Relaxed crystal structures

Zr4NiGe (I422), relaxed in r2SCAN:
{"group": "I422", "cell": {"a": 6.528, "c": 5.427}, "sites": [["Zr", "8j", 0.1594, 0.6594, 0.25], ["Ni", "2a", 0, 0, 0], ["Ge", "2b", 0, 0, 0.5]]}

Zr4NiGe (P4/mcc), relaxed in r2SCAN:
{"group": "P4/mcc", "cell": {"a": 6.574, "c": 5.371}, "sites": [["Zr", "8m", 0.1529, 0.3333, 0], ["Ni", "2a", 0, 0, 0.25], ["Ge", "2c", 0.5, 0.5, 0.25]]}

Zr4InGe7 (Pmm2), relaxed in r2SCAN:
{"group": "Pmm2", "cell": {"a": 3.86, "b": 3.812, "c": 15.271}, "sites": [["Zr", "1a", 0, 0, 0.097], ["Zr", "1b", 0, 0.5, 0.8939], ["Zr", "1c", 0.5, 0, 0.6095], ["Zr", "1d", 0.5, 0.5, 0.404], ["Ge", "1a", 0, 0, 0.4413], ["Ge", "1b", 0, 0.5, 0.5595], ["Ge", "1c", 0.5, 0, 0.9417], ["Ge", "1d", 0.5, 0.5, 0.0602], ["Ge", "1a", 0, 0, 0.7515], ["In", "1b", 0, 0.5, 0.2511], ["Ge", "1c", 0.5, 0, 0.2499], ["Ge", "1d", 0.5, 0.5, 0.7515]]}

Zr4GaGe7 (Pmm2), relaxed in r2SCAN:
{"group": "Pmm2", "cell": {"a": 3.812, "b": 3.771, "c": 15.17}, "sites": [["Zr", "1a", 0, 0, 0.1045], ["Zr", "1b", 0, 0.5, 0.8964], ["Zr", "1c", 0.5, 0, 0.6085], ["Zr", "1d", 0.5, 0.5, 0.3983], ["Ge", "1a", 0, 0, 0.4388], ["Ge", "1b", 0, 0.5, 0.5568], ["Ge", "1c", 0.5, 0, 0.9463], ["Ge", "1d", 0.5, 0.5, 0.0647], ["Ge", "1a", 0, 0, 0.7522], ["Ga", "1b", 0, 0.5, 0.2519], ["Ge", "1c", 0.5, 0, 0.251], ["Ge", "1d", 0.5, 0.5, 0.7525]]}
